Relaxed structures: Mg3CdTe4

In Mg3CdTe4, every Te atom was replaced by S or Se. Each began in the structure of Mg3CdTe4, and the atoms and the lattice relaxed within its symmetry.

Mg3CdTe4 (P-4m2), relaxed in HSE06 (our DFT code):
{"group": "P-4m2", "cell": {"a": 4.596, "c": 12.933}, "sites": [["Cd", "1d", 0, 0, 0.5], ["Mg", "1a", 0, 0, 0], ["Mg", "2f", 0.5, 0.5, 0.2479], ["Te", "2g", 0, 0.5, 0.124], ["Te", "2g", 0, 0.5, 0.6289]]}

Mg3CdTe4 (P-4m2), relaxed in SG4 (VASP):
{"group": "P-4m2", "cell": {"a": 4.57, "c": 12.829}, "sites": [["Cd", "1d", 0, 0, 0.5], ["Mg", "1a", 0, 0, 0], ["Mg", "2f", 0.5, 0.5, 0.2485], ["Te", "2g", 0, 0.5, 0.1243], ["Te", "2g", 0, 0.5, 0.6279]]}

Mg3CdTe4 (P-4m2), relaxed in PBEsol+SOC (our DFT code):
{"group": "P-4m2", "cell": {"a": 4.573, "c": 12.846}, "sites": [["Cd", "1d", 0, 0, 0.5], ["Mg", "1a", 0, 0, 0], ["Mg", "2f", 0.5, 0.5, 0.249], ["Te", "2g", 0, 0.5, 0.1245], ["Te", "2g", 0, 0.5, 0.6272]]}

Mg3CdTe4 (P-4m2), relaxed in r2SCAN+D3(BJ)-ATM (our DFT code):
{"group": "P-4m2", "cell": {"a": 4.575, "c": 12.866}, "sites": [["Cd", "1d", 0, 0, 0.5], ["Mg", "1a", 0, 0, 0], ["Mg", "2f", 0.5, 0.5, 0.248], ["Te", "2g", 0, 0.5, 0.124], ["Te", "2g", 0, 0.5, 0.6289]]}

Mg3CdTe4 (P-4m2), relaxed in PBE0-1/3 (our DFT code):
{"group": "P-4m2", "cell": {"a": 4.58, "c": 12.92}, "sites": [["Cd", "1d", 0, 0, 0.5], ["Mg", "1a", 0, 0, 0], ["Mg", "2f", 0.5, 0.5, 0.2481], ["Te", "2g", 0, 0.5, 0.1241], ["Te", "2g", 0, 0.5, 0.6286]]}

Mg3CdTe4 (P-4m2), relaxed in LDA (SIESTA):
{"group": "P-4m2", "cell": {"a": 4.545, "c": 12.771}, "sites": [["Cd", "1d", 0, 0, 0.5], ["Mg", "1a", 0, 0, 0], ["Mg", "2f", 0.5, 0.5, 0.2498], ["Te", "2g", 0, 0.5, 0.125], ["Te", "2g", 0, 0.5, 0.6265]]}

Mg3CdS4 (P-4m2), relaxed in HSE06 (our DFT code):
{"group": "P-4m2", "cell": {"a": 4.05, "c": 11.399}, "sites": [["Cd", "1d", 0, 0, 0.5], ["Mg", "1a", 0, 0, 0], ["Mg", "2f", 0.5, 0.5, 0.2444], ["S", "2g", 0, 0.5, 0.1222], ["S", "2g", 0, 0.5, 0.6343]]}

Mg3CdS4 (P-4m2), relaxed in PBEsol (GPAW):
{"group": "P-4m2", "cell": {"a": 4.035, "c": 11.322}, "sites": [["Cd", "1d", 0, 0, 0.5], ["Mg", "1a", 0, 0, 0], ["Mg", "2f", 0.5, 0.5, 0.2458], ["S", "2g", 0, 0.5, 0.1229], ["S", "2g", 0, 0.5, 0.6324]]}

Mg3CdS4 (P-4m2), relaxed in r2SCAN (our DFT code):
{"group": "P-4m2", "cell": {"a": 4.047, "c": 11.399}, "sites": [["Cd", "1d", 0, 0, 0.5], ["Mg", "1a", 0, 0, 0], ["Mg", "2f", 0.5, 0.5, 0.2445], ["S", "2g", 0, 0.5, 0.1223], ["S", "2g", 0, 0.5, 0.6344]]}

Mg3CdS4 (P-4m2), relaxed in SG4 (VASP):
{"group": "P-4m2", "cell": {"a": 4.032, "c": 11.309}, "sites": [["Cd", "1d", 0, 0, 0.5], ["Mg", "1a", 0, 0, 0], ["Mg", "2f", 0.5, 0.5, 0.2449], ["S", "2g", 0, 0.5, 0.1225], ["S", "2g", 0, 0.5, 0.6337]]}

Mg3CdS4 (P-4m2), relaxed in PBEsol+SOC (our DFT code):
{"group": "P-4m2", "cell": {"a": 4.036, "c": 11.328}, "sites": [["Cd", "1d", 0, 0, 0.5], ["Mg", "1a", 0, 0, 0], ["Mg", "2f", 0.5, 0.5, 0.2457], ["S", "2g", 0, 0.5, 0.1229], ["S", "2g", 0, 0.5, 0.6325]]}

Mg3CdS4 (P-4m2), relaxed in r2SCAN+D3(BJ)-ATM (our DFT code):
{"group": "P-4m2", "cell": {"a": 4.031, "c": 11.35}, "sites": [["Cd", "1d", 0, 0, 0.5], ["Mg", "1a", 0, 0, 0], ["Mg", "2f", 0.5, 0.5, 0.2444], ["S", "2g", 0, 0.5, 0.1222], ["S", "2g", 0, 0.5, 0.6345]]}

Mg3CdS4 (P-4m2), relaxed in PBE0-1/3 (our DFT code):
{"group": "P-4m2", "cell": {"a": 4.039, "c": 11.374}, "sites": [["Cd", "1d", 0, 0, 0.5], ["Mg", "1a", 0, 0, 0], ["Mg", "2f", 0.5, 0.5, 0.2445], ["S", "2g", 0, 0.5, 0.1223], ["S", "2g", 0, 0.5, 0.6342]]}

Mg3CdS4 (P-4m2), relaxed in LDA (SIESTA):
{"group": "P-4m2", "cell": {"a": 4.025, "c": 11.263}, "sites": [["Cd", "1d", 0, 0, 0.5], ["Mg", "1a", 0, 0, 0], ["Mg", "2f", 0.5, 0.5, 0.2467], ["S", "2g", 0, 0.5, 0.1234], ["S", "2g", 0, 0.5, 0.6316]]}

Mg3CdSe4 (P-4m2), relaxed in HSE06 (our DFT code):
{"group": "P-4m2", "cell": {"a": 4.25, "c": 11.964}, "sites": [["Cd", "1d", 0, 0, 0.5], ["Mg", "1a", 0, 0, 0], ["Mg", "2f", 0.5, 0.5, 0.2456], ["Se", "2g", 0, 0.5, 0.1228], ["Se", "2g", 0, 0.5, 0.6326]]}

Mg3CdSe4 (P-4m2), relaxed in PBEsol (GPAW):
{"group": "P-4m2", "cell": {"a": 4.232, "c": 11.882}, "sites": [["Cd", "1d", 0, 0, 0.5], ["Mg", "1a", 0, 0, 0], ["Mg", "2f", 0.5, 0.5, 0.2468], ["Se", "2g", 0, 0.5, 0.1234], ["Se", "2g", 0, 0.5, 0.6308]]}

Mg3CdSe4 (P-4m2), relaxed in r2SCAN (our DFT code):
{"group": "P-4m2", "cell": {"a": 4.244, "c": 11.952}, "sites": [["Cd", "1d", 0, 0, 0.5], ["Mg", "1a", 0, 0, 0], ["Mg", "2f", 0.5, 0.5, 0.2456], ["Se", "2g", 0, 0.5, 0.1228], ["Se", "2g", 0, 0.5, 0.6328]]}

Mg3CdSe4 (P-4m2), relaxed in SG4 (VASP):
{"group": "P-4m2", "cell": {"a": 4.23, "c": 11.877}, "sites": [["Cd", "1d", 0, 0, 0.5], ["Mg", "1a", 0, 0, 0], ["Mg", "2f", 0.5, 0.5, 0.2459], ["Se", "2g", 0, 0.5, 0.123], ["Se", "2g", 0, 0.5, 0.632]]}

Mg3CdSe4 (P-4m2), relaxed in PBEsol+SOC (our DFT code):
{"group": "P-4m2", "cell": {"a": 4.233, "c": 11.888}, "sites": [["Cd", "1d", 0, 0, 0.5], ["Mg", "1a", 0, 0, 0], ["Mg", "2f", 0.5, 0.5, 0.2467], ["Se", "2g", 0, 0.5, 0.1234], ["Se", "2g", 0, 0.5, 0.631]]}

Mg3CdSe4 (P-4m2), relaxed in r2SCAN+D3(BJ)-ATM (our DFT code):
{"group": "P-4m2", "cell": {"a": 4.226, "c": 11.898}, "sites": [["Cd", "1d", 0, 0, 0.5], ["Mg", "1a", 0, 0, 0], ["Mg", "2f", 0.5, 0.5, 0.2455], ["Se", "2g", 0, 0.5, 0.1228], ["Se", "2g", 0, 0.5, 0.6329]]}

Mg3CdSe4 (P-4m2), relaxed in PBE0-1/3 (our DFT code):
{"group": "P-4m2", "cell": {"a": 4.238, "c": 11.938}, "sites": [["Cd", "1d", 0, 0, 0.5], ["Mg", "1a", 0, 0, 0], ["Mg", "2f", 0.5, 0.5, 0.2457], ["Se", "2g", 0, 0.5, 0.1229], ["Se", "2g", 0, 0.5, 0.6324]]}

Mg3CdSe4 (P-4m2), relaxed in LDA (SIESTA):
{"group": "P-4m2", "cell": {"a": 4.217, "c": 11.837}, "sites": [["Cd", "1d", 0, 0, 0.5], ["Mg", "1a", 0, 0, 0], ["Mg", "2f", 0.5, 0.5, 0.2474], ["Se", "2g", 0, 0.5, 0.1237], ["Se", "2g", 0, 0.5, 0.6305]]}
